Relaxed surfaces of PTe23Mg2Sn10In12 (Imm2)

Miller indices refer to the conventional cell with roughly a = 8.8 Å, b = 12.4 Å, c = 26.4 Å. A slab's termination, or an adsorbate's site, needn't be the most stable one. Unless it was free, the lattice is the bulk crystal's, which may come from another functional.

A (103) slab (24 In, 4 Mg, 2 P, 20 Sn and 46 Te atoms), relaxed in r2SCAN+rVV10 with the first 48 atoms held:
96
Lattice="12.3694 0 0 -6.1847 18.6457 0 0 0 24.0349" pbc="T T F"
Mg 6.185 6.21 10.006
Te 6.185 9.173 10.187
Te 3.071 0.026 10.323
Te 9.298 0.026 10.323
Te 0 3.119 10.348
In 3.102 3.117 10.347
In 9.267 3.117 10.347
In 0 6.217 10.31
Te 0 9.296 10.31
Sn 3.099 9.286 10.3
Sn 9.27 9.286 10.3
Te -3.071 12.425 10.33
Te 3.071 12.425 10.33
Sn 6.185 12.41 10.265
Sn -3.09 15.549 10.348
Sn 3.09 15.549 10.348
Te 6.185 15.544 10.343
In 0 0.032 10.373
Te 3.235 6.2 10.353
Te 9.135 6.2 10.353
In 0 12.433 10.383
Te 0 15.557 10.356
Te 6.185 3.248 10.477
Sn 6.185 0.032 10.65
Mg 6.185 2.78 13.439
In 0 3.084 13.446
Te 3.235 3.126 13.429
Te 9.135 3.126 13.429
Te 0 6.204 13.43
In 3.108 6.221 13.447
Te 6.185 6.159 13.385
In 9.262 6.221 13.447
Te -3.071 9.318 13.439
Te 3.071 9.318 13.439
Sn 6.185 9.254 13.424
In 0 9.372 13.447
In -3.067 12.427 13.438
Te 0 12.429 13.44
In 3.067 12.427 13.438
Te 0 0.009 13.45
Sn 3.313 0.015 13.457
P 6.185 0.01 13.452
Sn 9.056 0.015 13.457
Te 6.185 12.455 13.466
Te -3.113 15.527 13.471
Te 3.113 15.527 13.471
In 6.185 15.577 13.476
Sn 0 15.854 13.476
Te 0 18.467 7.016
Te 0 12.512 7.1
Te -3.045 15.539 7.111
Te 3.045 15.539 7.111
Te 0 0.168 7.185
Te 3.05 3.05 7.154
Te 9.319 3.05 7.154
In 0 9.307 7.205
Te 3.367 9.345 7.162
Te 9.003 9.345 7.162
Te 6.185 12.519 7.165
Te 0 6.15 7.267
In 0 3.167 7.445
Sn 6.185 3.442 7.424
P 6.185 6.077 7.431
Sn 3.358 6.188 7.379
Sn 9.012 6.188 7.379
Mg 6.185 8.694 7.421
In -3.089 12.443 7.353
In 3.089 12.443 7.353
Sn 6.185 15.494 7.35
In 0 15.571 7.403
In -3.015 18.634 7.366
In 3.015 18.634 7.366
Mg 6.185 0.02 16.065
Sn 6.185 6.201 16.334
Te 6.185 2.962 16.352
Sn 3.104 3.066 16.383
Sn 9.265 3.066 16.383
In 0 6.201 16.387
Sn 3.092 9.317 16.41
Sn 9.278 9.317 16.41
Sn 0 12.469 16.427
In 6.185 12.51 16.419
In 6.185 18.625 16.411
Te 0 3.049 16.54
Te 0 9.353 16.537
Te 6.185 9.382 16.519
In -3.088 15.554 16.454
In 3.088 15.554 16.454
Te 3.07 6.226 16.585
Te 9.3 6.226 16.585
Te -3.124 12.511 16.631
Te 3.124 12.511 16.631
Te 0 15.759 16.621
Te -2.935 18.635 16.559
Te 2.935 18.635 16.559
Te 6.185 15.583 16.741

A (103) slab (24 In, 4 Mg, 2 P, 20 Sn and 46 Te atoms), relaxed in r2SCAN+rVV10 with the first 48 atoms held:
96
Lattice="12.3694 0 0 -6.1847 18.6457 0 0 0 24.0253" pbc="T T F"
Te 0 6.143 10.549
Sn 2.871 -0.001 10.621
Sn 9.498 -0.001 10.621
Mg 0 2.764 10.603
Te 2.95 3.11 10.593
In 6.185 3.068 10.61
Te 9.42 3.11 10.593
In 3.077 6.205 10.611
Te 6.185 6.188 10.594
In 9.292 6.205 10.611
Sn 0 9.238 10.588
Te 3.114 9.302 10.603
Te 9.256 9.302 10.603
In 6.185 9.356 10.611
In -3.118 12.411 10.602
Te 0 12.439 10.63
In 3.118 12.411 10.602
Te 6.185 12.413 10.604
Te -3.071 15.511 10.635
Te 3.071 15.511 10.635
In 0 15.561 10.64
Sn 6.185 15.838 10.64
Te 0 18.638 10.614
P 6.185 18.64 10.615
Mg 6.185 18.63 13.385
Te 0 2.947 13.566
Sn 0 6.184 13.644
Sn 3.085 3.06 13.679
Te 6.185 3.07 13.689
Sn 9.284 3.06 13.679
Te 3.114 6.199 13.709
Te 9.256 6.199 13.709
Te 0 9.318 13.722
Sn 3.094 9.323 13.727
Te 6.185 9.331 13.735
Sn 9.275 9.323 13.727
Te -3.071 12.446 13.702
Te 3.071 12.446 13.702
In -3.102 15.537 13.726
Te 0 15.539 13.727
In 3.102 15.537 13.726
Te -3.235 18.62 13.732
In 0 18.637 13.689
Te 3.235 18.62 13.732
In 6.185 6.207 13.762
In 0 12.452 13.752
Te 6.185 15.668 13.856
Sn 6.185 12.452 14.029
Te 6.185 3.08 7.335
Te 2.932 6.142 7.444
Te 9.438 6.142 7.444
Te 6.185 9.305 7.409
Te 3.122 0.036 7.457
Te 9.247 0.036 7.457
Te 0 9.148 7.52
Te -3.113 12.407 7.468
Te 3.113 12.407 7.468
Te 6.185 15.54 7.535
Te 0 15.578 7.528
In 3.096 3.101 7.625
In 9.273 3.101 7.625
Te 0 3.174 7.607
In 6.185 6.204 7.573
Sn 3.102 9.255 7.623
Sn 9.267 9.255 7.623
In 6.185 0.067 7.714
Mg 0 6.158 7.708
Sn 0 12.438 7.654
In 6.185 12.406 7.694
Sn -3.091 15.512 7.666
Sn 3.091 15.512 7.666
Sn 0 0.02 7.919
Sn 0 2.978 16.615
In 6.185 3.067 16.627
P 6.185 12.387 16.647
Mg 6.185 15.057 16.626
In 3.104 6.177 16.669
In 9.265 6.177 16.669
In 0 9.371 16.652
Sn 6.185 9.708 16.73
Sn -3.29 12.466 16.691
Sn 3.29 12.466 16.691
In -3.133 18.627 16.713
In 3.133 18.627 16.713
Te 0 0.094 16.841
In 0 15.496 16.824
Te 6.185 0.023 16.921
Te 3.131 3.097 16.915
Te 9.238 3.097 16.915
Te 6.185 6.053 16.903
Te 0 6.39 16.912
Te -3.058 9.262 16.859
Te 3.058 9.262 16.859
Te 0 12.36 16.86
Te -3.359 15.543 16.936
Te 3.359 15.543 16.936

A (010) slab (24 In, 4 Mg, 2 P, 20 Sn and 46 Te atoms), relaxed in r2SCAN+rVV10 with the first 48 atoms held:
96
Lattice="8.7859 0 0 0 26.3804 0 0 0 23.838" pbc="T T F"
Te 0 0.011 10.483
Te 4.393 0.002 10.483
In 2.193 2.169 10.483
In 6.593 2.169 10.483
Te 0 4.407 10.483
Te 4.393 4.385 10.483
Sn 2.16 6.679 10.483
Sn 6.626 6.679 10.483
Te 0 8.896 10.483
Te 4.393 9.025 10.483
Mg 2.426 11.248 10.483
Mg 6.359 11.248 10.483
Te 0 13.011 10.483
P 4.393 13.199 10.483
Sn 2.395 15.164 10.483
Sn 6.391 15.164 10.483
Te 0 17.612 10.483
Te 4.393 17.579 10.483
In 2.166 19.769 10.483
In 6.62 19.769 10.483
Te 0 22.04 10.483
Te 4.393 22.023 10.483
In 2.177 24.219 10.483
In 6.609 24.219 10.483
Te 2.174 11.01 13.433
Te 6.611 11.01 13.433
Sn 4.393 13.191 13.355
In 4.393 0.005 13.585
Te 2.225 2.209 13.554
Te 6.561 2.209 13.554
Sn 0 4.4 13.578
In 4.393 4.424 13.601
Te 2.195 6.623 13.597
Te 6.591 6.623 13.597
In 0 8.808 13.56
Sn 4.393 8.864 13.569
In 0 13.195 13.566
Te 2.168 15.399 13.597
Te 6.618 15.399 13.597
In 0 17.614 13.55
Sn 4.393 17.59 13.574
Te 2.198 19.813 13.554
Te 6.588 19.813 13.554
In 4.393 21.998 13.591
Sn 0 22.054 13.583
Te 2.219 24.201 13.718
Te 6.567 24.201 13.718
Sn 0 0.001 13.797
Te 2.301 2.184 7.29
Te 6.485 2.184 7.29
Te 2.236 6.528 7.304
Te 6.55 6.528 7.304
Te 2.166 15.462 7.279
Te 6.619 15.462 7.279
Te 2.177 19.855 7.34
Te 6.609 19.855 7.34
Te 2.287 24.259 7.28
Te 6.499 24.259 7.28
Sn 0 0.018 7.525
Sn 0 4.452 7.502
In 0 8.809 7.479
Sn 4.393 8.887 7.519
Te 2.199 11.07 7.536
Te 6.587 11.07 7.536
Sn 4.393 17.565 7.523
Sn 0 22.001 7.515
In 4.393 22.004 7.538
In 4.393 0.016 7.578
In 4.393 4.399 7.576
In 0 13.277 7.553
In 0 17.581 7.557
Sn 4.393 13.189 7.781
P 0 0.122 16.431
In 2.186 11.022 16.452
In 6.6 11.022 16.452
Mg 1.863 24.592 16.473
Mg 6.923 24.592 16.473
Sn 1.999 2.042 16.573
Sn 6.787 2.042 16.573
Te 4.393 4.542 16.648
In 2.23 6.633 16.601
In 6.556 6.633 16.601
In 2.167 15.305 16.581
In 6.619 15.305 16.581
Te 0 17.401 16.639
Sn 2.284 19.839 16.574
Sn 6.501 19.839 16.574
Te 4.393 21.938 16.587
Te 0 4.42 16.68
Te 4.393 8.976 16.728
Te 4.393 13.09 16.742
Te 4.393 17.541 16.676
Te 0 22.391 16.726
Te 4.393 26.067 16.718
Te 0 8.934 16.775
Te 0 13.072 16.842

A (011) slab (12 In, 2 Mg, 1 P, 10 Sn and 23 Te atoms), relaxed in r2SCAN+rVV10 with the first 16 atoms held:
48
Lattice="8.7859 0 0 4.3929 14.5682 0 0 0 24.5828" pbc="T T F"
Mg 1.966 3.493 10.788
Mg 6.819 3.493 10.788
Sn 8.786 10.547 10.893
In 4.393 10.559 10.862
Te 8.786 1.48 11.732
Te 4.393 1.363 11.786
Te 6.561 8.573 11.844
Te 11.011 8.573 11.844
Sn 8.786 6.471 12.562
Sn 6.626 13.924 12.727
Sn 10.946 13.924 12.727
In 4.393 6.564 12.752
Te 2.219 4.53 13.559
Te 6.567 4.53 13.559
Te 4.393 11.847 13.701
Te 8.786 11.867 13.692
In 6.531 11.168 7.126
In 11.041 11.168 7.126
In 4.393 4.37 7.225
Sn 8.786 4.336 7.623
Te 2.125 2.36 8.141
Te 6.661 2.36 8.141
Te 8.786 9.198 8.151
Te 4.393 9.246 8.251
In 4.393 0.051 8.991
Sn 8.786 0.251 9.057
Sn 6.78 7.127 9.189
Sn 10.792 7.127 9.189
Te 6.539 12.523 9.985
Te 11.032 12.523 9.985
P 8.786 5.314 10.124
Te 4.393 5.104 10.222
In 4.393 2.589 14.828
Sn 8.786 2.677 14.912
In 6.586 9.953 14.921
In 10.986 9.953 14.921
Te 4.393 7.924 15.456
Te 2.122 0.742 15.637
Te 6.664 0.742 15.637
Te 8.786 7.947 15.573
In 2.145 5.816 16.24
In 6.641 5.816 16.24
In 4.393 13.089 16.341
Sn 8.786 13.105 16.439
Te 4.393 4.277 17.281
Te 8.786 4.231 17.42
Te 6.533 11.443 17.435
Te 11.038 11.443 17.435

A (101) slab (24 In, 4 Mg, 2 P, 20 Sn and 46 Te atoms), relaxed in r2SCAN+rVV10 with the first 33 atoms held:
96
Lattice="12.3694 0 0 -6.1847 13.9025 0 0 0 29.6616" pbc="T T F"
In 6.185 4.18 11.397
Sn 6.185 8.623 12.634
Te 0 1.176 12.678
Sn 3.085 1.328 12.729
Te 6.185 1.342 12.734
Sn 9.284 1.328 12.729
Te -3.071 8.328 12.776
Te 3.071 8.328 12.776
In 0 8.375 12.758
Mg 6.185 12.347 13.842
In 3.118 5.541 14.132
Te 6.185 5.543 14.133
In 9.252 5.541 14.132
Te 0 5.578 14.144
In 0 12.49 14.11
Te -3.235 12.493 14.156
Te 3.235 12.493 14.156
Sn 0 2.696 15.538
Te 3.114 2.76 15.523
In 6.185 2.812 15.506
Te 9.256 2.76 15.523
In -3.102 9.733 15.528
Te 0 9.736 15.529
In 3.102 9.733 15.528
Te 6.185 9.908 15.587
Te -3.071 6.958 16.889
In 0 6.985 16.932
Te 3.071 6.958 16.889
Te 6.185 13.812 16.887
In -3.108 13.896 16.915
Te 0 13.872 16.907
In 3.108 13.896 16.915
Sn 6.185 7.109 17.179
Te 3.161 5.521 7.086
Te 9.208 5.521 7.086
Te 0 12.609 7.135
Sn 0 5.371 7.334
In -3.092 12.46 7.314
In 3.092 12.46 7.314
Te 6.185 12.642 7.334
In 6.185 5.394 7.44
Te 0 2.693 8.504
Te -3.026 9.664 8.478
Te 3.026 9.664 8.478
Te 6.185 2.645 8.59
In 3.107 2.942 8.616
In 9.262 2.942 8.616
In 0 10.051 8.623
Sn 6.185 10.088 8.815
Sn 3.101 6.9 9.786
Sn 9.268 6.9 9.786
Te 0 6.888 9.868
In 0 13.827 9.9
Te 6.185 6.899 10.038
Te -3.202 13.896 9.975
Te 3.202 13.896 9.975
Mg 6.185 13.557 10.091
Sn -3.295 11.078 11.246
Sn 3.295 11.078 11.246
Sn 0 4.117 11.278
Te 0 11.142 11.348
P 6.185 11.092 11.313
Te 3.121 4.143 11.376
Te 9.248 4.143 11.376
Te 0 4.223 18.232
Te -3.162 11.221 18.344
Te 3.162 11.221 18.344
Sn 3.1 4.209 18.42
Te 6.185 4.216 18.433
Sn 9.269 4.209 18.42
Mg 6.185 10.942 18.399
In 0 11.064 18.399
P 6.185 8.489 19.453
Te 3.135 1.38 19.636
Te 9.234 1.38 19.636
Te 0 8.359 19.715
Sn 0 1.383 19.76
Sn -3.403 8.37 19.79
Sn 3.403 8.37 19.79
In 6.185 1.221 19.86
Te 6.185 12.498 20.894
In 0 5.4 20.958
Te 0 12.34 21.089
Sn 6.185 5.392 21.15
Te 3.026 5.644 21.167
Te 9.343 5.644 21.167
Sn -3.131 12.256 21.183
Sn 3.131 12.256 21.183
Mg 6.185 9.752 21.684
In 3.079 2.843 22.269
In 9.291 2.843 22.269
Te 6.185 2.731 22.49
Te 0 2.812 22.508
Te -3.5 9.617 22.489
Te 3.5 9.617 22.489
In 0 9.507 22.605
